Relaxed structures: amorphous Fe55Co32Zr13

A learned potential made each cell by melting and quenching, and DFT then relaxed it at 0 K.

A cell of the glass, with its volume free (32 Co, 55 Fe and 13 Zr atoms), relaxed in r2SCAN:
100
Lattice="10.9257 0 0 0 10.9257 0 0 0 10.9257" pbc="T T T"
Co 8.121 1.754 0.033
Fe 5.721 8.15 0.053
Co 9.307 6.58 0.161
Fe 9.953 9.193 0.386
Co 3.839 1.763 0.5
Fe 6.906 6.009 0.463
Fe 8.649 4.106 0.592
Co 4.436 6.166 0.63
Co 10.459 0.589 0.766
Co 1.445 9.286 1.033
Fe 6.13 1.106 1.237
Fe 10.813 2.902 1.281
Fe 2.033 6.775 1.293
Fe 7.929 8.143 1.251
Zr 2.732 4.172 1.621
Fe 3.824 8.628 1.617
Fe 10.853 5.334 1.718
Co 8.315 10.382 1.902
Zr 1.807 1.013 2.114
Co 10.555 7.62 2.144
Fe 6.08 9.657 2.155
Fe 8.85 1.598 2.265
Co 7.101 3.196 2.406
Fe 5.469 4.799 2.523
Fe 6.051 7.303 2.535
Co 4.098 10.877 2.497
Fe 8.239 5.956 2.592
Fe 4.634 2.377 2.701
Co 10.633 10.08 2.769
Fe 3.766 6.563 2.93
Fe 9.425 3.85 3.014
Co 8.747 8.35 3.422
Co 6.559 0.791 3.491
Co 1.488 5.944 3.582
Zr 1.784 8.548 3.554
Fe 0.889 3.674 3.652
Fe 10.648 1.484 3.873
Fe 4.561 8.787 4.12
Co 3.486 4.513 4.307
Fe 10.199 6.143 4.287
Fe 8.798 10.672 4.275
Co 2.784 2.284 4.399
Co 8.202 2.274 4.424
Co 2.384 10.91 4.494
Fe 5.549 5.953 4.59
Co 7.884 4.66 4.681
Fe 6.891 9.189 4.813
Fe 4.613 0.471 4.913
Co 7.592 6.92 5.004
Zr 5.667 3.112 5.112
Fe 3.164 6.821 5.213
Fe 10.041 3.614 5.319
Co 9.459 8.19 5.627
Zr 0.29 10.085 5.741
Fe 7.049 0.658 5.852
Fe 0.936 1.992 5.977
Fe 9.474 1.293 6.116
Co 0.904 7.419 6.09
Fe 3.129 9.15 6.123
Zr 1.462 4.769 6.299
Fe 5.276 7.43 6.407
Co 5.419 9.796 6.534
Co 7.898 3.185 6.662
Fe 4.315 5.097 6.66
Fe 3.405 2.791 6.774
Fe 6.759 5.312 6.849
Zr 9.434 5.741 6.939
Fe 8.589 10.028 6.904
Co 2.534 0.509 7.061
Fe 5.233 1.18 7.291
Fe 7.458 7.831 7.36
Co 3.181 7.045 7.531
Fe 10.117 3.068 7.631
Fe 10.752 0.52 7.937
Co 1.696 9.12 7.914
Fe 5.545 3.469 8.106
Fe 8.09 1.317 8.222
Fe 1.406 2.46 8.336
Co 1.099 6.606 8.387
Zr 10.152 8.453 8.475
Fe 6.69 10.237 8.458
Co 4.018 10.336 8.498
Co 5.331 8.38 8.618
Fe 5.514 6.057 8.963
Fe 3.646 1.843 9.099
Fe 8.009 3.574 9.05
Zr 3.079 4.666 9.21
Fe 8.025 5.925 9.219
Fe 5.971 1.304 9.634
Co 9.198 10.671 9.592
Co 7.776 8.193 9.736
Fe 10.184 2.061 9.813
Zr 10.856 4.743 9.776
Zr 3.114 7.959 9.935
Zr 1.523 10.833 9.876
Fe 0.527 7.398 10.571
Fe 1.687 2.512 10.66
Fe 7.187 10.25 10.817
Zr 5.703 3.645 10.917
Fe 4.546 10.422 10.857

A cell of the glass, with its volume free (32 Co, 55 Fe and 13 Zr atoms), relaxed in r2SCAN:
100
Lattice="10.9186 0 0 0 10.9186 0 0 0 10.9186" pbc="T T T"
Zr 5.801 1.726 0.091
Fe 8.632 1.072 0.21
Co 7.824 3.452 0.156
Co 5.856 5.381 0.212
Co 8.092 6.48 0.329
Fe 10.264 7.885 0.592
Fe 0.123 0.971 0.8
Co 2.863 1.222 0.752
Fe 3.823 3.38 0.872
Zr 1.533 9.556 0.851
Fe 4.452 10.25 1.046
Fe 9.987 3.194 1.092
Fe 5.974 8.025 1.341
Zr 1.577 4.852 1.558
Fe 9.762 10.05 1.707
Fe 4.248 5.906 1.942
Zr 7.111 10.503 1.909
Fe 8.213 4.829 2.021
Co 10.229 6.006 1.966
Co 1.543 7.268 2.004
Fe 5.821 3.977 2.211
Fe 8.419 7.897 2.174
Co 3.678 8.306 2.176
Fe 7.57 2.401 2.385
Co 1.187 2.269 2.54
Co 2.908 0.022 2.671
Co 9.61 1.341 2.747
Fe 4.896 1.48 2.655
Co 6.654 6.353 2.762
Fe 3.511 3.606 3.197
Fe 0.623 0.036 3.307
Fe 10.098 3.835 3.322
Fe 4.896 10.048 3.644
Zr 10.604 8.398 3.737
Fe 2.359 9.016 3.893
Fe 2.81 6.145 3.996
Fe 4.936 7.664 4.009
Co 7.324 8.904 3.991
Co 0.483 5.976 4.1
Fe 8.95 6.282 4.136
Fe 6.882 0.696 4.207
Co 5.109 5.23 4.242
Co 1.43 3.813 4.382
Co 7.489 4.391 4.436
Fe 5.602 2.851 4.56
Fe 9.319 10.673 4.601
Fe 8.554 2.302 4.757
Zr 2.775 1.328 4.899
Fe 0.053 1.821 4.964
Co 6.737 6.667 5.149
Co 3.52 4.121 5.499
Co 5.133 0.44 5.632
Fe 10.29 4.442 5.579
Fe 0.946 10.116 5.665
Co 2.109 7.688 5.851
Fe 3.621 9.496 5.908
Fe 8.4 8.256 6.001
Co 5.91 8.962 5.996
Fe 1.638 5.419 6.331
Fe 4.268 6.637 6.31
Fe 10.667 7.123 6.303
Fe 7.597 10.727 6.333
Co 6.823 2.293 6.535
Fe 8.505 5.812 6.518
Fe 5.956 4.597 6.61
Fe 4.388 2.405 6.837
Fe 9.437 1.288 6.901
Fe 1.327 3.087 6.958
Co 8.709 3.503 6.984
Fe 9.945 9.788 7.045
Co 3.04 0.281 7.442
Co 0.725 0.806 7.391
Fe 6.651 7.039 7.421
Fe 3.489 4.5 7.747
Fe 10.469 5.184 7.924
Fe 4.634 8.487 8.088
Zr 5.635 0.33 8.186
Fe 2.534 6.631 8.224
Co 7.281 9.136 8.161
Zr 1.542 9.03 8.274
Co 7.593 2.114 8.816
Fe 5.555 3.413 8.833
Fe 5.049 5.941 8.753
Zr 9.372 7.633 8.768
Fe 8.547 10.912 8.907
Zr 7.742 4.953 8.998
Zr 3.104 2.285 9.2
Zr 10.253 2.555 9.235
Fe 1.401 4.585 9.213
Fe 1.381 0.451 9.672
Fe 6.53 7.482 9.791
Co 3.594 10.45 9.796
Co 10.372 10.1 10.078
Co 3.452 5.005 10.224
Fe 1.053 6.867 10.223
Co 5.952 9.723 10.27
Fe 10.138 5.274 10.514
Zr 3.739 7.635 10.566
Fe 8.179 9.115 10.799
Co 1.249 2.905 10.898

A cell of the glass, with its volume free (32 Co, 55 Fe and 13 Zr atoms), relaxed in r2SCAN:
100
Lattice="10.923 0 0 0 10.923 0 0 0 10.923" pbc="T T T"
Fe 9.736 0.272 0.083
Co 6.519 2.886 0.093
Fe 0.27 6.286 0.438
Fe 10.455 8.862 0.528
Fe 4.119 2.643 0.633
Zr 1.693 3.725 0.589
Fe 8.535 4.748 0.605
Co 10.432 2.461 0.905
Fe 2.663 6.377 1.059
Zr 1.463 0.206 1.169
Fe 4.949 6.76 1.319
Fe 3.542 8.806 1.262
Co 4.2 0.302 1.379
Fe 7.206 6.985 1.351
Fe 8.213 9.432 1.433
Co 6.304 4.649 1.799
Fe 6.582 0.446 1.857
Fe 9.519 7.061 1.858
Fe 10.449 4.6 2.102
Fe 4.001 4.637 2.336
Co 9.694 0.275 2.403
Zr 8.309 2.602 2.422
Fe 5.473 2.479 2.581
Zr 1.281 8.089 2.626
Fe 5.671 9.025 2.62
Co 1.673 5.335 2.907
Co 0.121 2.004 3.123
Fe 8.318 5.404 3.095
Zr 2.776 2.181 3.343
Fe 9.903 9.121 3.252
Co 3.359 9.953 3.299
Fe 3.707 7.188 3.481
Fe 7.803 7.949 3.469
Co 5.906 6.582 3.557
Co 5.163 0.343 3.802
Fe 7.73 10.448 3.877
Co 1.203 10.584 3.929
Fe 10.179 6.745 4.144
Co 6.99 1.663 4.517
Zr 6.368 4.279 4.543
Fe 3.279 4.72 4.669
Zr 0.157 4.208 4.75
Co 10.079 10.772 5.038
Co 4.706 2.366 5.148
Fe 1.728 6.595 5.06
Co 2.819 8.826 5.233
Co 0.891 1.557 5.319
Fe 9.176 2.189 5.295
Fe 8.141 6.421 5.327
Fe 0.392 8.6 5.271
Zr 5.637 8.864 5.331
Fe 3.291 0.401 5.493
Fe 8.827 8.695 5.496
Fe 4.07 6.552 5.99
Co 2.589 2.897 6.128
Fe 5.75 0.588 6.328
Fe 8.111 0.244 6.491
Co 1.35 10.295 6.466
Fe 8.823 4.512 6.555
Fe 10.635 6.494 6.605
Co 6.74 2.955 6.757
Fe 4.461 4.096 6.773
Fe 2.025 5.099 6.98
Fe 10.526 0.809 7.144
Fe 0.364 3.154 7.165
Zr 6.424 5.899 7.285
Fe 10.118 9.185 7.385
Fe 7.506 8.843 7.452
Co 1.969 1.292 7.652
Zr 2.133 7.852 7.666
Co 3.57 10.349 7.69
Co 4.35 1.763 7.781
Fe 9.035 2.54 7.821
Co 4.84 8.294 7.85
Co 8.814 6.858 7.973
Co 4.055 5.754 8.402
Fe 6.015 10.353 8.443
Fe 6.9 1.696 8.648
Co 8.924 0.315 8.75
Fe 2.574 3.478 8.78
Co 7.719 4.209 8.991
Fe 5.281 3.574 9.056
Zr 10.382 4.699 9.17
Co 6.676 7.491 9.215
Fe 10.788 7.514 9.188
Zr 0.745 10.237 9.215
Fe 0.299 1.97 9.482
Fe 1.967 5.859 9.599
Fe 8.735 9.133 9.646
Co 2.772 1.328 9.899
Fe 3.988 7.404 10.02
Co 3.45 9.831 9.973
Fe 5.109 0.934 10.171
Fe 8.758 2.487 10.285
Fe 6.337 5.534 10.394
Fe 8.773 6.855 10.401
Co 7.466 0.421 10.635
Co 4.072 4.888 10.707
Fe 1.729 8.206 10.665
Zr 5.918 9.2 10.895

A cell of the glass, with its volume free (32 Co, 55 Fe and 13 Zr atoms), relaxed in r2SCAN:
100
Lattice="10.9225 0 0 0 10.9225 0 0 0 10.9225" pbc="T T T"
Fe 9.511 9.861 0.366
Fe 0.634 7.043 0.539
Co 2.983 0.01 0.648
Co 6.086 4.126 0.743
Zr 1.404 4.401 0.727
Co 9.887 2.949 0.968
Co 5.653 6.352 1.07
Fe 9.264 7.473 1.113
Co 5.05 9.128 1.098
Fe 0.7 0.498 1.163
Fe 7.113 10.287 1.176
Zr 4.932 1.467 1.298
Fe 7.495 2.289 1.354
Fe 2.62 8.874 1.592
Co 7.11 7.874 1.656
Co 2.523 2.292 1.774
Fe 9.258 0.748 1.926
Zr 8.198 4.949 2.091
Zr 4.047 4.608 2.332
Fe 10.763 5.791 2.584
Co 2.025 6.631 2.553
Zr 0.078 8.902 2.65
Co 4.379 7.512 2.747
Co 8.557 9.488 2.939
Zr 0.381 2.464 3.221
Fe 4.371 10.107 3.244
Fe 1.952 10.897 3.188
Fe 6.348 3.273 3.305
Zr 6.838 0.649 3.639
Co 8.694 2.59 3.55
Co 6.499 8.782 3.653
Fe 8.808 6.958 3.783
Fe 6.146 6.324 3.884
Fe 1.845 4.639 4.025
Fe 2.541 8.484 4.013
Zr 3.534 1.975 4.244
Fe 9.634 0.287 4.321
Co 4.891 4.429 4.667
Fe 10.442 4.757 4.749
Fe 3.403 6.291 4.727
Fe 0.499 7.015 4.755
Fe 9.482 8.74 5.118
Co 0.746 9.528 5.119
Fe 0.999 0.901 5.386
Fe 3.012 10.401 5.398
Zr 7.916 4.437 5.479
Zr 4.893 8.434 5.561
Co 7.5 9.933 5.642
Co 9.898 2.283 5.677
Co 7.418 7.384 5.791
Fe 5.301 0.153 5.853
Co 1.285 3.135 5.88
Fe 7.707 1.447 6.131
Co 5.582 2.623 6.051
Fe 3.351 3.916 6.298
Fe 1.641 5.618 6.425
Co 2.347 8.044 6.447
Fe 9.564 6.444 6.574
Co 9.879 10.753 6.598
Zr 5.412 5.636 6.848
Fe 3.116 1.441 7.047
Co 0.03 8.272 7.078
Fe 10.464 4.041 7.161
Co 1.384 10.291 7.216
Fe 8.646 8.719 7.478
Fe 0.403 1.582 7.791
Fe 3.8 10.093 7.798
Fe 6.971 3.492 7.917
Fe 6.137 9.138 7.902
Fe 5.757 1.095 7.976
Co 7.781 10.841 8.104
Fe 8.942 2.109 8.167
Co 4.54 3.244 8.204
Fe 7.337 6.876 8.218
Fe 3.998 7.545 8.164
Fe 1.939 3.355 8.438
Co 8.79 5.055 8.537
Fe 3.363 5.211 8.708
Fe 1.731 8.485 8.775
Fe 10.313 10.084 8.842
Zr 0.652 5.939 8.858
Fe 1.758 0.09 9.373
Fe 10.554 3.434 9.549
Fe 9.683 7.654 9.505
Fe 3.797 1.368 9.596
Fe 5.746 5.153 9.573
Fe 6.042 2.481 9.946
Fe 7.752 9.007 9.934
Fe 5.685 7.785 10.034
Co 3.61 9.332 9.981
Fe 5.642 10.581 10.024
Fe 7.894 0.852 10.304
Co 10.242 1.088 10.255
Fe 8.13 3.717 10.318
Co 1.57 2.119 10.452
Co 7.674 6.33 10.538
Co 3.777 3.658 10.551
Fe 0.889 9.276 10.801
Co 9.865 5.367 10.909
Zr 3.316 6.762 10.916
